Relaxed surfaces of LiCuTe (P63mc)

Miller indices refer to the conventional cell with roughly a = 4.3 Å, c = 7.0 Å. A slab's termination, or an adsorbate's site, needn't be the most stable one. Unless it was free, the lattice is the bulk crystal's, which may come from another functional.

A (10-10) slab (8 Cu, 8 Li and 8 Te atoms), relaxed in r2SCAN+rVV10:
24
Lattice="4.293 0 0 0 6.9601 0 0 0 29.1315" pbc="T T F"
Li 0 1.596 7.748
Te 2.147 0.128 8.3
Cu 2.147 2.624 8.845
Te 0 3.733 9.569
Cu 0 6.36 9.589
Li 2.147 5.169 10.817
Li 2.147 1.399 11.017
Cu 0 2.761 12.013
Te 0 0.096 12.128
Te 2.147 3.577 13.301
Cu 2.147 6.202 13.359
Li 0 1.681 14.538
Li 0 5.161 14.594
Te 2.147 0.097 15.83
Cu 2.147 2.722 15.773
Te 0 3.577 17.004
Cu 0 6.241 17.119
Li 2.147 4.879 18.114
Li 2.147 1.689 18.314
Cu 0 2.88 19.543
Te 0 0.253 19.562
Cu 2.147 6.104 20.287
Te 2.147 3.608 20.831
Li 0 5.076 21.384

A (10-10) slab (8 Cu, 8 Li and 8 Te atoms), relaxed in r2SCAN+rVV10:
24
Lattice="4.293 0 0 0 6.9601 0 0 0 27.8922" pbc="T T F"
Te 0 3.45 6.94
Cu 0 5.726 7.766
Li 2.147 1.747 8.131
Li 2.147 4.489 8.329
Cu 0 2.944 9.496
Te 0 0.295 9.637
Cu 2.147 6.289 10.796
Te 2.147 3.677 10.898
Li 0 1.882 12.102
Li 0 5.28 12.062
Te 2.147 0.21 13.293
Cu 2.147 2.841 13.37
Cu 0 6.321 14.522
Te 0 3.691 14.599
Li 2.147 1.8 15.83
Li 2.147 5.362 15.79
Te 0 0.197 16.994
Cu 0 2.809 17.096
Te 2.147 3.775 18.256
Cu 2.147 6.424 18.396
Li 0 1.009 19.563
Li 0 5.227 19.761
Cu 2.147 2.246 20.126
Te 2.147 6.93 20.952

A (0001) slab (4 Cu, 4 Li and 4 Te atoms), relaxed in r2SCAN+rVV10 with the first 4 atoms held:
12
Lattice="4.293 0 0 -2.1465 3.7179 0 0 0 27.1086" pbc="T T F"
Te 2.147 1.239 11.452
Li 0 0 13.018
Cu 2.147 1.239 14.09
Te 0 2.479 14.932
Cu 2.147 1.239 7.91
Te 0 2.479 7.885
Li 0 0 9.349
Cu 0 2.479 10.547
Li 0 0 16.321
Cu 0 2.479 17.542
Te 2.147 1.239 18.506
Li 0 0 19.506

A (10-12) slab (20 Cu, 20 Li and 20 Te atoms), relaxed in r2SCAN+rVV10 with the first 24 atoms held:
60
Lattice="8.5861 0 0 0 10.185 0 0 0 26.9634" pbc="T T F"
Te 2.147 8.101 11.132
Te 6.44 8.101 11.132
Cu 2.147 5.716 12.211
Cu 6.44 5.716 12.211
Te 0 1.199 12.826
Te 4.293 1.199 12.826
Li 2.147 3.174 13.123
Li 6.44 3.174 13.123
Li 0 8.267 13.123
Li 4.293 8.267 13.123
Cu 2.147 9.904 13.058
Cu 6.44 9.904 13.058
Te 0 5.387 13.673
Te 4.293 5.387 13.673
Cu 0 3.002 14.752
Cu 4.293 3.002 14.752
Te 2.147 8.67 15.367
Te 6.44 8.67 15.367
Cu 0 7.189 15.599
Cu 4.293 7.189 15.599
Li 0 0.46 15.663
Li 4.293 0.46 15.663
Li 2.147 5.552 15.663
Li 6.44 5.552 15.663
Te 0.002 6.645 7.617
Te 4.291 6.645 7.616
Li 2.147 8.498 8.049
Li 6.439 8.594 7.961
Cu 2.147 0.994 8.099
Li 4.328 3.835 8.307
Li 8.55 3.835 8.308
Te 4.498 0.685 8.42
Te 8.382 0.686 8.419
Cu 2.147 5.659 8.551
Cu 6.439 5.721 8.595
Cu 4.305 8.498 9.631
Cu 8.574 8.5 9.63
Te 2.146 3.837 10.303
Te 6.439 3.872 10.328
Cu 4.299 2.324 10.48
Cu 8.579 2.325 10.481
Li 2.142 0.676 10.64
Li 6.441 0.72 10.603
Li 0.001 5.99 10.567
Li 4.292 5.987 10.568
Te 2.139 2.665 16.203
Te 6.447 2.664 16.203
Cu 2.042 0.199 17.429
Cu 6.543 0.198 17.43
Cu 8.585 8.663 17.486
Cu 2.125 4.656 17.853
Cu 6.461 4.656 17.853
Li 0 2.795 18.002
Te 4.293 5.961 18.016
Li 4.293 2.805 18.11
Te 0 6.041 18.056
Te 4.293 0.165 18.779
Li 2.566 8.187 18.755
Li 6.02 8.187 18.756
Te 0 0.306 19.113

A (11-20) slab (10 Cu, 10 Li and 10 Te atoms), relaxed in r2SCAN+rVV10:
30
Lattice="6.9601 0 0 0 7.4357 0 0 0 22.8461" pbc="T T F"
Te 3.645 2.387 6.946
Te 0.165 5.049 6.946
Li 5.27 0.115 7.333
Li 1.79 7.32 7.333
Cu 6.131 2.755 7.447
Cu 2.651 4.681 7.447
Cu 2.828 1.358 9.19
Cu 6.308 6.078 9.19
Te 0.163 1.218 9.27
Li 1.246 3.735 9.284
Li 4.726 3.701 9.284
Te 3.643 6.218 9.27
Li 1.842 0.033 11.423
Te 3.608 2.437 11.423
Cu 6.236 2.52 11.423
Cu 2.756 4.916 11.423
Te 0.128 4.999 11.423
Li 5.322 7.402 11.423
Te 0.163 1.218 13.576
Li 1.246 3.735 13.562
Li 4.726 3.701 13.562
Te 3.643 6.218 13.576
Cu 2.828 1.358 13.656
Cu 6.308 6.078 13.656
Cu 6.131 2.755 15.399
Cu 2.651 4.681 15.399
Li 5.27 0.115 15.513
Li 1.79 7.32 15.513
Te 3.645 2.387 15.9
Te 0.165 5.049 15.9

A (21-30) slab (16 Cu, 16 Li and 16 Te atoms), relaxed in r2SCAN+rVV10:
48
Lattice="6.9601 0 0 0 11.3583 0 0 0 25.5018" pbc="T T F"
Te 0.163 8.774 7.51
Li 1.506 11.046 7.649
Te 3.673 6.245 7.916
Cu 2.649 8.582 8.021
Cu 6.146 6.63 8.402
Li 1.84 4.065 8.658
Li 5.26 4.125 8.806
Te 0.118 1.712 8.861
Cu 6.319 10.508 9.292
Te 3.694 10.581 9.287
Cu 2.597 1.506 9.372
Li 4.834 8.181 9.836
Li 1.243 8.056 10.025
Cu 2.888 5.69 10.34
Te 0.207 5.547 10.477
Te 3.663 3.191 10.946
Cu 6.314 3.08 10.961
Li 5.102 0.63 11.347
Li 1.441 0.826 11.484
Cu 2.763 9.794 11.644
Te 0.097 9.795 11.806
Te 3.613 7.341 12.191
Cu 6.242 7.345 12.177
Li 5.325 4.887 12.748
Li 1.845 4.849 12.753
Te 0.133 2.394 13.311
Cu 2.762 2.391 13.325
Te 3.577 11.299 13.695
Cu 6.243 11.3 13.858
Li 4.921 8.91 14.018
Li 1.622 9.106 14.154
Cu 2.834 6.656 14.54
Te 0.183 6.544 14.556
Te 3.687 4.189 15.025
Cu 6.368 4.045 15.162
Li 4.723 1.68 15.477
Li 1.354 1.555 15.666
Cu 6.077 8.229 16.129
Te 0.214 10.513 16.215
Cu 2.838 10.586 16.21
Te 3.598 8.024 16.641
Li 1.78 5.61 16.695
Li 5.32 5.67 16.843
Cu 2.666 3.106 17.1
Cu 6.129 1.154 17.481
Te 0.193 3.49 17.586
Li 4.986 10.048 17.852
Te 3.643 0.962 17.991
